Relaxed structures: Na2MgCl2Br2

In Na2MgCl2Br2, a fraction x of the Mg atoms was replaced by Zn. Every composition used one cell of 14 atoms with 2 of these sites, and the atoms and the lattice relaxed.

Na2MgCl2Br2 (Cmmm), relaxed in HSE06 (VASP):
{"group": "Cmmm", "cell": {"a": 7.96, "b": 11.798, "c": 3.906}, "sites": [["Br", "4g", 0.2335, 0.5, 0], ["Cl", "4j", 0, 0.2867, 0.5], ["Mg", "2c", 0, 0.5, 0.5], ["Na", "4e", 0.25, 0.25, 0]]}

Na2MgCl2Br2 (Cmmm), relaxed in r2SCAN (VASP):
{"group": "Cmmm", "cell": {"a": 7.841, "b": 11.662, "c": 3.884}, "sites": [["Br", "4g", 0.2381, 0.5, 0], ["Cl", "4j", 0, 0.2841, 0.5], ["Mg", "2c", 0, 0.5, 0.5], ["Na", "4e", 0.25, 0.25, 0]]}

Na4MgZnCl4Br4 (Immm), relaxed in PBEsol (Quantum ESPRESSO):
{"group": "Immm", "cell": {"a": 7.677, "b": 7.883, "c": 11.712}, "sites": [["Br", "8n", 0.2446, 0.2329, 0.5], ["Cl", "4i", 0, 0, 0.2876], ["Cl", "4j", 0, 0.5, 0.2142], ["Mg", "2d", 0, 0.5, 0], ["Na", "8k", 0.25, 0.25, 0.25], ["Zn", "2c", 0, 0, 0.5]]}

Na4MgZnCl4Br4 (Immm), relaxed in r2SCAN (VASP):
{"group": "Immm", "cell": {"a": 7.707, "b": 7.836, "c": 11.656}, "sites": [["Br", "8n", 0.2456, 0.2645, 0], ["Cl", "4i", 0, 0, 0.2843], ["Cl", "4j", 0, 0.5, 0.2152], ["Mg", "2c", 0, 0, 0.5], ["Na", "8k", 0.25, 0.25, 0.25], ["Zn", "2d", 0, 0.5, 0]]}

Na2ZnCl2Br2 (Cmmm), relaxed in HSE06 (VASP):
{"group": "Cmmm", "cell": {"a": 7.951, "b": 11.798, "c": 3.848}, "sites": [["Br", "4g", 0.2285, 0.5, 0], ["Cl", "4j", 0, 0.2871, 0.5], ["Na", "4e", 0.25, 0.25, 0], ["Zn", "2c", 0, 0.5, 0.5]]}

Na2ZnCl2Br2 (Cmmm), relaxed in PBEsol (Quantum ESPRESSO):
{"group": "Cmmm", "cell": {"a": 7.878, "b": 11.707, "c": 3.799}, "sites": [["Br", "4g", 0.2292, 0.5, 0], ["Cl", "4j", 0, 0.2874, 0.5], ["Na", "4e", 0.25, 0.25, 0], ["Zn", "2c", 0, 0.5, 0.5]]}

Na2ZnCl2Br2 (Cmmm), relaxed in r2SCAN (VASP):
{"group": "Cmmm", "cell": {"a": 7.832, "b": 11.658, "c": 3.821}, "sites": [["Br", "4g", 0.2326, 0.5, 0], ["Cl", "4j", 0, 0.2848, 0.5], ["Na", "4e", 0.25, 0.25, 0], ["Zn", "2c", 0, 0.5, 0.5]]}
